Relaxed structures: P-3m1 Ge2As2Te5(0001) on Fm-3m SrF2(111)

1 cell of Ge2As2Te5(0001) on 1 of SrF2(111), with [2-1-10] along [10-1]; the film is strained by −0.7% and −0.7% in the plane and +0.9% along its normal. The learned potential PET-MAD placed the film on the substrate, for up to three pairs of terminations. DFT then relaxed up to 6 Å on each side of the interface, with the rest of the substrate held and the rest of the film rigid, and the same atoms of each slab alone.

The strained slab of P-3m1 Ge2As2Te5(0001) alone (4 As, 4 Ge and 10 Te atoms), relaxed in r2SCAN+rVV10:
18
Lattice="4.0827 0 0 -2.0414 3.5358 0 0 0 44.8" pbc="T T F"
Te 2.043 3.461 6.962
As 2.028 1.11 8.507
Te 0.007 2.279 10.365
Ge 2.034 3.464 12.09
Te 2.034 1.108 13.877
Ge -0.007 2.285 15.663
Te 2.034 3.465 17.378
As 2.035 1.107 19.258
Te -0.007 2.287 20.809
Te 2.033 3.464 23.988
As 2.034 1.107 25.538
Te -0.008 2.286 27.419
Ge 2.034 3.464 29.133
Te 2.034 1.108 30.92
Ge -0.007 2.285 32.706
Te 2.038 3.466 34.416
As 2.036 1.109 36.252
Te -0.006 2.288 37.831
